Relaxed structures from a DFT study of the reaction N-InMe2* + NH3 → N-InMe(NH2)* + CH4 (co-reactant's ligand exchange; following N-H* + InMe3 → N-InMe2* + CH4; the grafted In is bonded to one N and two NH2 of the surface) on β-Si3N4(0001) with 6.0 NH2 and 6.0 NH per nm²

They can include metastable forms and reference structures, such as a clean host or a free molecule. Learned potentials proposed many of the starting structures, and made any amorphous part.

A slab (CH49InN70Si45), relaxed in r2SCAN+rVV10 with the first 60 atoms held:
166
Lattice="13.1581 0 0 -6.5791 11.3953 0 0 0 25" pbc="T T F"
H 10.907 0.976 6
H 6.859 1.361 6
H 1.971 1.461 6
H 4.328 4.775 6
H 0.28 5.159 6
H 8.55 5.26 6
H -2.251 8.573 6
H 6.859 8.958 6
H 1.971 9.058 6
H 4.546 1.866 6.36
H -0.657 2.727 6.36
H 9.268 3.005 6.359
H -2.033 5.664 6.36
H 5.922 6.525 6.36
H 2.69 6.803 6.359
H 4.546 9.463 6.36
H -0.657 10.323 6.36
H -3.89 10.602 6.359
N 8.772 0 7.197
Si 10.487 0.212 7.197
Si 7.731 1.378 7.197
Si 1.52 2.207 7.197
N -0.203 2.392 7.197
N 4.609 2.426 7.197
N 8.752 2.779 7.197
N 2.193 3.798 7.197
Si 3.908 4.011 7.197
Si 1.152 5.177 7.197
Si 8.099 6.006 7.197
N -1.97 6.225 7.197
N 6.376 6.19 7.197
N 2.173 6.577 7.197
N -4.386 7.597 7.197
Si -2.672 7.809 7.197
Si 7.731 8.975 7.197
Si 1.52 9.804 7.197
N -0.203 9.989 7.197
N 4.609 10.023 7.197
N -4.406 10.375 7.197
N 4.386 0 8.649
N 10.985 1.02 8.649
N 1.97 1.372 8.649
N 6.782 1.406 8.649
Si 5.059 1.591 8.649
Si -1.152 2.42 8.649
Si 9.251 3.586 8.649
N -2.193 3.798 8.649
N 4.406 4.818 8.649
N 0.203 5.205 8.649
N 8.549 5.171 8.649
Si -1.52 5.39 8.649
Si 5.427 6.218 8.649
Si 2.672 7.384 8.649
N 4.386 7.597 8.649
N -2.173 8.617 8.649
N 1.97 8.969 8.649
N 6.782 9.003 8.649
Si 5.059 9.188 8.649
Si -1.152 10.017 8.649
Si -3.908 11.183 8.649
N 8.77 0 10.127
Si 10.494 0.2 10.096
Si 7.739 1.392 10.099
Si 1.509 2.209 10.099
N -0.213 2.4 10.089
N 4.613 2.412 10.094
N 8.758 2.794 10.092
N 2.196 3.799 10.128
Si 3.917 4.005 10.11
Si 1.16 5.188 10.102
Si 8.091 6.007 10.098
N -1.954 6.215 10.096
N 6.364 6.199 10.101
N 2.181 6.59 10.099
N -4.385 7.6 10.125
Si -2.665 7.795 10.099
Si 7.728 8.98 10.104
Si 1.508 9.807 10.096
N -0.218 9.985 10.095
N 4.617 10.01 10.102
N -4.41 10.385 10.096
N 10.975 1.029 11.529
N 6.788 1.417 11.549
Si 5.067 1.567 11.545
Si -1.162 2.414 11.546
Si 9.258 3.607 11.548
N 8.571 5.187 11.54
N 1.948 1.37 11.553
N -2.183 3.806 11.646
N 4.413 4.804 11.573
N 0.227 5.234 11.564
Si -1.495 5.391 11.56
Si 5.423 6.22 11.568
Si 2.676 7.399 11.556
N 4.382 7.603 11.637
N -2.165 8.593 11.557
N 1.955 8.974 11.555
N 6.781 8.986 11.566
Si 5.052 9.207 11.598
Si -1.165 9.998 11.553
Si -3.927 11.19 11.557
N -2.205 11.377 11.643
N -0.154 2.426 12.928
N 4.542 2.398 12.934
N 8.746 2.747 12.932
N -0.157 10.025 12.938
Si 10.497 0.231 12.994
Si 7.725 1.382 13.006
Si 1.537 2.218 13.007
Si 3.916 3.98 13.022
Si 1.163 5.166 13.024
Si 8.11 5.992 13.006
N -2.001 6.249 12.952
N 6.423 6.217 12.956
N 2.191 6.537 12.959
Si -2.68 7.813 13.013
Si 7.724 8.93 13.002
Si 1.543 9.847 12.983
N 4.568 10.068 12.968
N -4.434 10.318 12.951
N 2.2 3.801 13.146
N 8.779 0.024 13.158
N 8.774 7.579 13.153
H 4.08 1.764 13.585
H 9.521 2.662 13.594
H -0.493 3.106 13.607
H -2.429 5.612 13.624
H -3.66 10.249 13.614
H -0.482 10.731 13.601
H 5.934 5.707 13.707
H 2.876 6.612 13.712
N 10.887 1.215 14.366
N 6.729 1.288 14.42
N 2.111 1.4 14.42
N 4.59 4.658 14.448
N 0.174 5.089 14.438
N 8.655 5.169 14.423
N -2.269 8.738 14.418
H 11.866 1.418 14.507
H 6.02 2.002 14.509
H 8.363 4.21 14.544
H 1.708 8.058 14.506
H -1.295 8.977 14.536
N 2.02 9.025 14.473
N 6.819 8.981 14.547
H 1.829 0.442 14.556
H -0.507 5.821 14.577
H 4.207 5.513 14.881
In 4.436 9.159 14.881
H 7.044 9.848 15.028
H 7.155 8.224 15.134
H 10.466 0.901 15.228
H 4.796 3.97 15.159
H 7.249 1.173 15.28
H 2.056 1.938 15.273
H 0.676 4.875 15.289
H 8.579 5.694 15.282
H -2.673 8.396 15.279
H 1.615 9.523 15.261
N 4.139 7.169 15.588
H 4.998 6.864 16.043
H 3.482 7.283 16.358
C 4.487 10.391 16.699
H 5.272 11.151 16.676
H 3.537 10.901 16.885
H 4.674 9.734 17.552

A slab (CH49InN70Si45), relaxed in r2SCAN+rVV10 with the first 60 atoms held:
166
Lattice="13.1581 0 0 -6.5791 11.3953 0 0 0 25" pbc="T T F"
H 10.907 0.976 6
H 6.859 1.361 6
H 1.971 1.461 6
H 4.328 4.775 6
H 0.28 5.159 6
H 8.55 5.26 6
H -2.251 8.573 6
H 6.859 8.958 6
H 1.971 9.058 6
H 4.546 1.866 6.36
H -0.657 2.727 6.36
H 9.268 3.005 6.359
H -2.033 5.664 6.36
H 5.922 6.525 6.36
H 2.69 6.803 6.359
H 4.546 9.463 6.36
H -0.657 10.323 6.36
H -3.89 10.602 6.359
N 8.772 0 7.197
Si 10.487 0.212 7.197
Si 7.731 1.378 7.197
Si 1.52 2.207 7.197
N -0.203 2.392 7.197
N 4.609 2.426 7.197
N 8.752 2.779 7.197
N 2.193 3.798 7.197
Si 3.908 4.011 7.197
Si 1.152 5.177 7.197
Si 8.099 6.006 7.197
N -1.97 6.225 7.197
N 6.376 6.19 7.197
N 2.173 6.577 7.197
N -4.386 7.597 7.197
Si -2.672 7.809 7.197
Si 7.731 8.975 7.197
Si 1.52 9.804 7.197
N -0.203 9.989 7.197
N 4.609 10.023 7.197
N -4.406 10.375 7.197
N 4.386 0 8.649
N 10.985 1.02 8.649
N 1.97 1.372 8.649
N 6.782 1.406 8.649
Si 5.059 1.591 8.649
Si -1.152 2.42 8.649
Si 9.251 3.586 8.649
N -2.193 3.798 8.649
N 4.406 4.818 8.649
N 0.203 5.205 8.649
N 8.549 5.171 8.649
Si -1.52 5.39 8.649
Si 5.427 6.218 8.649
Si 2.672 7.384 8.649
N 4.386 7.597 8.649
N -2.173 8.617 8.649
N 1.97 8.969 8.649
N 6.782 9.003 8.649
Si 5.059 9.188 8.649
Si -1.152 10.017 8.649
Si -3.908 11.183 8.649
Si 10.498 0.197 10.101
Si 7.743 1.391 10.099
Si 1.504 2.21 10.099
N -0.217 2.399 10.091
N 4.615 2.412 10.09
N 8.756 2.798 10.095
N 2.192 3.8 10.129
Si 3.913 3.998 10.098
Si 1.159 5.19 10.102
Si 8.086 6.008 10.103
N -1.963 6.213 10.095
N 6.361 6.194 10.098
N 2.185 6.59 10.097
N -4.388 7.601 10.135
Si -2.666 7.798 10.102
Si 7.728 8.988 10.108
Si 1.51 9.806 10.096
N -0.216 9.981 10.094
N 4.618 10.003 10.11
N -4.402 10.388 10.093
N 2.194 11.394 10.121
N 10.98 1.016 11.538
N 6.798 1.417 11.549
Si 5.083 1.577 11.541
Si -1.169 2.409 11.549
Si -3.901 11.205 11.542
N 1.956 1.377 11.551
Si 9.245 3.604 11.559
N -2.193 3.804 11.646
N 4.41 4.799 11.551
N 0.218 5.232 11.559
N 8.532 5.182 11.56
Si -1.504 5.387 11.557
Si 5.412 6.21 11.554
Si 2.675 7.398 11.557
N -2.165 8.595 11.561
N 1.957 8.97 11.553
N 6.792 9.017 11.576
Si 5.058 9.214 11.617
Si -1.157 9.999 11.555
N -2.184 11.388 11.633
N 4.388 7.6 11.665
N -0.151 2.432 12.922
N 4.561 2.429 12.918
N 8.744 2.744 12.945
N -2.019 6.248 12.943
N 6.424 6.216 12.936
N -0.15 10.018 12.941
N -4.376 10.331 12.931
Si 10.503 0.224 13.015
Si 7.729 1.373 13.013
Si 1.538 2.213 13.011
Si 3.901 3.996 13
Si 1.147 5.164 13.02
Si 8.117 6.005 13.027
N 2.183 6.531 12.954
Si -2.679 7.821 13.024
Si 7.754 8.975 13.004
Si 1.551 9.838 12.987
N 4.574 10.053 13.004
N 8.781 0.013 13.151
N 2.195 3.802 13.171
N 8.769 7.597 13.193
H 4.158 1.804 13.613
H 9.527 2.635 13.599
H -0.493 3.106 13.606
H -2.438 5.612 13.621
H 2.959 6.444 13.611
H -3.607 10.267 13.598
H -0.474 10.725 13.603
H 5.98 6.687 13.716
N 10.864 1.23 14.371
N 6.732 1.273 14.425
N 2.109 1.39 14.42
N 4.372 4.843 14.414
N 0.15 5.093 14.428
N 8.665 5.185 14.438
N -2.244 8.734 14.426
H 1.867 0.418 14.537
H 11.838 1.461 14.503
H 1.681 8.03 14.49
H -1.27 8.972 14.54
N 2.03 8.985 14.463
N 6.848 9.113 14.523
H 6.067 2.018 14.576
H 8.417 4.214 14.561
H 5.358 4.936 14.604
H -0.532 5.825 14.564
H 6.802 10.095 14.782
In 4.388 9.054 14.895
H 10.474 0.829 15.224
H 7.259 1.081 15.267
H 2.026 1.905 15.285
H 3.869 4.599 15.254
H 0.63 4.863 15.286
H 8.631 5.704 15.303
H -2.652 8.406 15.29
H 7.335 8.628 15.27
H 1.699 9.5 15.275
H 5.41 6.653 15.945
H 3.662 6.695 16.214
C 4.566 7.301 16.177
N 4.162 10.561 16.396
H 4.983 11.148 16.517
H 4.736 7.741 17.163
H 4.057 10.09 17.292

A slab (CH49InN70Si45), relaxed in r2SCAN+rVV10 with the first 60 atoms held:
166
Lattice="13.1581 0 0 -6.5791 11.3953 0 0 0 25" pbc="T T F"
H 10.907 0.976 6
H 6.859 1.361 6
H 1.971 1.461 6
H 4.328 4.775 6
H 0.28 5.159 6
H 8.55 5.26 6
H -2.251 8.573 6
H 6.859 8.958 6
H 1.971 9.058 6
H 4.546 1.866 6.36
H -0.657 2.727 6.36
H 9.268 3.005 6.359
H -2.033 5.664 6.36
H 5.922 6.525 6.36
H 2.69 6.803 6.359
H 4.546 9.463 6.36
H -0.657 10.323 6.36
H -3.89 10.602 6.359
N 8.772 0 7.197
Si 10.487 0.212 7.197
Si 7.731 1.378 7.197
Si 1.52 2.207 7.197
N -0.203 2.392 7.197
N 4.609 2.426 7.197
N 8.752 2.779 7.197
N 2.193 3.798 7.197
Si 3.908 4.011 7.197
Si 1.152 5.177 7.197
Si 8.099 6.006 7.197
N -1.97 6.225 7.197
N 6.376 6.19 7.197
N 2.173 6.577 7.197
N -4.386 7.597 7.197
Si -2.672 7.809 7.197
Si 7.731 8.975 7.197
Si 1.52 9.804 7.197
N -0.203 9.989 7.197
N 4.609 10.023 7.197
N -4.406 10.375 7.197
N 4.386 0 8.649
N 10.985 1.02 8.649
N 1.97 1.372 8.649
N 6.782 1.406 8.649
Si 5.059 1.591 8.649
Si -1.152 2.42 8.649
Si 9.251 3.586 8.649
N -2.193 3.798 8.649
N 4.406 4.818 8.649
N 0.203 5.205 8.649
N 8.549 5.171 8.649
Si -1.52 5.39 8.649
Si 5.427 6.218 8.649
Si 2.672 7.384 8.649
N 4.386 7.597 8.649
N -2.173 8.617 8.649
N 1.97 8.969 8.649
N 6.782 9.003 8.649
Si 5.059 9.188 8.649
Si -1.152 10.017 8.649
Si -3.908 11.183 8.649
N 8.774 0 10.124
Si 10.497 0.2 10.097
Si 7.743 1.392 10.098
Si 1.507 2.211 10.099
N -0.216 2.402 10.09
N 4.613 2.411 10.087
N 8.757 2.799 10.096
N 2.193 3.8 10.124
Si 3.914 4 10.108
Si 1.16 5.189 10.103
Si 8.085 6.009 10.102
N -1.959 6.213 10.097
N 6.359 6.193 10.101
N 2.183 6.592 10.1
N -4.388 7.6 10.134
Si -2.667 7.796 10.101
Si 7.728 8.986 10.106
Si 1.51 9.807 10.095
N -0.216 9.979 10.094
N 4.618 10.007 10.105
N -4.406 10.387 10.094
N 10.973 1.033 11.53
N 6.795 1.411 11.545
Si 5.075 1.562 11.529
Si -1.161 2.418 11.549
Si -3.916 11.201 11.549
N 1.953 1.375 11.55
Si 9.249 3.611 11.556
N 4.41 4.791 11.568
N 0.227 5.238 11.565
N 8.538 5.189 11.559
Si -1.494 5.393 11.562
Si 5.408 6.202 11.56
Si 2.678 7.4 11.557
N -2.166 8.59 11.562
N 1.96 8.976 11.555
N 6.787 9.01 11.57
Si 5.057 9.21 11.605
Si -1.162 9.994 11.551
N -2.195 11.374 11.627
N -2.189 3.81 11.651
N 4.388 7.6 11.655
N -0.143 2.428 12.924
N 4.56 2.393 12.905
N 8.738 2.752 12.941
N 6.423 6.224 12.936
N -0.153 10.024 12.938
N -4.408 10.329 12.941
Si 10.496 0.237 12.994
Si 7.716 1.385 13.011
Si 1.551 2.221 13.013
Si 3.93 3.966 13.041
Si 1.168 5.164 13.024
Si 8.11 6.003 13.027
N -2.009 6.252 12.952
N 2.193 6.541 12.962
Si -2.679 7.819 13.025
Si 7.739 8.957 13.001
Si 1.547 9.851 12.981
N 4.567 10.072 12.975
N 8.777 0.029 13.166
N 2.211 3.808 13.152
N 8.771 7.592 13.19
H 4.159 1.768 13.6
H 9.516 2.659 13.598
H -0.484 3.1 13.61
H -2.421 5.612 13.629
H -3.642 10.274 13.612
H -0.481 10.733 13.596
H 2.928 6.563 13.67
H 5.921 6.505 13.771
N 10.891 1.222 14.364
N 6.722 1.286 14.425
N 2.123 1.418 14.424
N 0.176 5.089 14.436
N 8.657 5.183 14.441
H 1.726 8.031 14.446
N -2.251 8.74 14.426
H 11.869 1.429 14.51
N 4.525 4.502 14.546
H -1.276 8.978 14.537
N 2.02 9.006 14.466
N 6.824 9.064 14.534
H 1.874 0.466 14.628
H 6.018 1.996 14.566
H 8.397 4.217 14.576
H 5.536 4.438 14.589
H -0.497 5.825 14.589
H 4.27 5.43 14.905
In 4.396 9.19 14.899
H 6.894 10.025 14.861
H 10.46 0.925 15.228
H 2.265 1.984 15.247
H 7.292 8.492 15.232
H 7.24 1.113 15.276
H 0.665 4.837 15.283
H 8.663 5.707 15.303
H -2.653 8.407 15.291
H 1.577 9.464 15.258
N 4.28 7.164 15.512
H 5.097 6.945 16.08
H 3.512 7.123 16.18
C 4.437 10.409 16.719
H 5.244 11.145 16.719
H 3.497 10.946 16.877
H 4.579 9.745 17.574

A slab (CH49InN70Si45), relaxed in r2SCAN+rVV10 with the first 60 atoms held:
166
Lattice="13.1581 0 0 -6.5791 11.3953 0 0 0 25" pbc="T T F"
H 10.907 0.976 6
H 6.859 1.361 6
H 1.971 1.461 6
H 4.328 4.775 6
H 0.28 5.159 6
H 8.55 5.26 6
H -2.251 8.573 6
H 6.859 8.958 6
H 1.971 9.058 6
H 4.546 1.866 6.36
H -0.657 2.727 6.36
H 9.268 3.005 6.359
H -2.033 5.664 6.36
H 5.922 6.525 6.36
H 2.69 6.803 6.359
H 4.546 9.463 6.36
H -0.657 10.323 6.36
H -3.89 10.602 6.359
N 8.772 0 7.197
Si 10.487 0.212 7.197
Si 7.731 1.378 7.197
Si 1.52 2.207 7.197
N -0.203 2.392 7.197
N 4.609 2.426 7.197
N 8.752 2.779 7.197
N 2.193 3.798 7.197
Si 3.908 4.011 7.197
Si 1.152 5.177 7.197
Si 8.099 6.006 7.197
N -1.97 6.225 7.197
N 6.376 6.19 7.197
N 2.173 6.577 7.197
N -4.386 7.597 7.197
Si -2.672 7.809 7.197
Si 7.731 8.975 7.197
Si 1.52 9.804 7.197
N -0.203 9.989 7.197
N 4.609 10.023 7.197
N -4.406 10.375 7.197
N 4.386 0 8.649
N 10.985 1.02 8.649
N 1.97 1.372 8.649
N 6.782 1.406 8.649
Si 5.059 1.591 8.649
Si -1.152 2.42 8.649
Si 9.251 3.586 8.649
N -2.193 3.798 8.649
N 4.406 4.818 8.649
N 0.203 5.205 8.649
N 8.549 5.171 8.649
Si -1.52 5.39 8.649
Si 5.427 6.218 8.649
Si 2.672 7.384 8.649
N 4.386 7.597 8.649
N -2.173 8.617 8.649
N 1.97 8.969 8.649
N 6.782 9.003 8.649
Si 5.059 9.188 8.649
Si -1.152 10.017 8.649
Si -3.908 11.183 8.649
Si 10.498 0.197 10.101
Si 7.743 1.391 10.099
Si 1.504 2.21 10.099
N -0.217 2.399 10.091
N 4.615 2.412 10.09
N 8.757 2.797 10.094
N 2.193 3.8 10.13
Si 3.913 3.998 10.098
Si 1.159 5.19 10.102
Si 8.087 6.009 10.102
N -1.962 6.213 10.095
N 6.361 6.194 10.098
N 2.185 6.59 10.098
N -4.388 7.601 10.135
Si -2.666 7.798 10.102
Si 7.728 8.988 10.108
Si 1.51 9.806 10.096
N -0.216 9.981 10.094
N 4.618 10.003 10.11
N -4.404 10.388 10.094
N 2.195 11.394 10.122
N 10.981 1.016 11.538
N 6.797 1.417 11.548
Si 5.082 1.576 11.54
Si -1.168 2.409 11.55
Si -3.904 11.205 11.544
N 1.955 1.377 11.552
Si 9.245 3.604 11.559
N -2.193 3.804 11.646
N 4.411 4.799 11.551
N 0.219 5.232 11.56
N 8.533 5.183 11.558
Si -1.503 5.388 11.557
Si 5.412 6.21 11.555
Si 2.675 7.399 11.558
N -2.166 8.595 11.561
N 1.956 8.97 11.554
N 6.792 9.015 11.576
Si 5.059 9.214 11.618
Si -1.158 9.999 11.554
N -2.187 11.387 11.633
N 4.389 7.6 11.666
N -0.15 2.433 12.923
N 4.561 2.428 12.917
N 8.744 2.745 12.943
N -2.016 6.249 12.944
N 6.426 6.215 12.936
N -0.152 10.02 12.939
N -4.381 10.331 12.933
Si 10.502 0.224 13.014
Si 7.728 1.374 13.012
Si 1.539 2.214 13.012
Si 3.904 3.995 13
Si 1.149 5.165 13.021
Si 8.119 6.004 13.026
N 2.184 6.532 12.955
Si -2.677 7.821 13.024
Si 7.753 8.972 13.004
Si 1.548 9.84 12.986
N 4.574 10.053 13.005
N 8.78 0.015 13.15
N 2.197 3.803 13.173
N 8.771 7.596 13.191
H 4.156 1.802 13.611
H 9.526 2.635 13.597
H -0.492 3.107 13.606
H -2.434 5.613 13.622
H 2.962 6.444 13.61
H -3.611 10.267 13.6
H -0.476 10.727 13.601
H 5.983 6.687 13.716
N 10.862 1.232 14.369
N 6.732 1.275 14.424
N 2.111 1.391 14.42
N 4.382 4.839 14.414
N 0.152 5.093 14.429
N 8.67 5.184 14.436
N -2.245 8.735 14.426
H 1.865 0.421 14.543
H 11.836 1.463 14.503
H 1.69 8.03 14.482
H -1.271 8.973 14.541
N 2.025 8.99 14.462
N 6.844 9.094 14.523
H 6.065 2.019 14.574
H 8.423 4.213 14.562
H 5.368 4.935 14.599
H -0.527 5.826 14.568
H 6.792 10.073 14.795
In 4.382 9.057 14.897
H 10.47 0.837 15.224
H 7.259 1.085 15.267
H 2.047 1.911 15.283
H 3.882 4.596 15.256
H 0.634 4.861 15.286
H 8.654 5.703 15.301
H -2.654 8.409 15.29
H 7.333 8.604 15.266
H 1.682 9.494 15.276
H 5.324 6.661 16.03
H 3.558 6.682 16.116
C 4.453 7.297 16.181
N 4.217 10.561 16.404
H 5.018 11.181 16.482
H 4.514 7.727 17.184
H 4.166 10.098 17.308
